Relaxed structures from a DFT study of a free-standing (011) film of 8 cation layers cut from monoclinic (P21/c) HfO2; with 1 HCl taken up on each face per 37 Å² cell

They can include metastable forms, forms that only their symmetry keeps from distorting, and reference structures, such as a clean host or a free molecule. Many lattices were held, and may come from another functional. Learned potentials proposed many of the starting structures, and made any amorphous part.

A film (2 Cl, 2 H, 16 Hf and 32 O atoms), relaxed in r2SCAN+rVV10:
52
Lattice="5.0868 0 0 0.8486 7.3276 0 0 0 31.3" pbc="T T F"
Cl 2.789 4.471 7.024
H 4.25 6.774 8.11
O 3.348 0.065 8.849
O 0.707 2.817 9.218
Hf 2.143 4.346 9.311
O 1.549 6.408 9.358
Hf 1.668 0.996 9.625
O 3.009 2.543 9.993
O 3.894 4.917 10.164
Hf 5.078 6.476 10.717
Hf 4.649 3.104 11.019
O 0.139 1.06 11.073
O 1.096 4.609 11.181
O 2.523 0.213 11.317
O 3.452 3.658 12.617
O 5.682 6.492 12.787
Hf 1.307 0.654 12.922
O 0.688 2.69 12.946
Hf 1.74 4.615 13.21
O 2.916 6.186 13.749
O 3.026 1.217 13.879
Hf 4.197 2.786 14.412
O 5.26 4.71 14.69
Hf 4.626 6.745 14.73
O 0.253 0.895 14.837
O 2.489 3.749 15.003
O 3.44 7.279 16.297
O 4.827 2.806 16.464
Hf 1.303 4.284 16.571
O 5.757 6.319 16.61
Hf 0.884 0.916 16.889
O 2.054 2.484 17.422
O 3.014 4.843 17.551
Hf 4.19 6.414 18.091
O 4.392 1.011 18.354
Hf 3.774 3.047 18.378
O 5.335 4.537 18.514
O 1.629 0.043 18.684
O 2.558 3.489 19.983
O 4.833 6.42 20.119
O 4.942 2.641 20.228
Hf 0.432 0.598 20.281
Hf 0.851 4.553 20.584
O 2.035 6.112 21.137
O 2.073 1.158 21.306
Hf 3.412 2.706 21.675
O 4.38 4.621 21.944
Hf 3.786 6.683 21.99
O 4.374 0.884 22.082
O 1.732 3.637 22.451
H 1.679 4.254 23.19
Cl 3.138 6.558 24.276
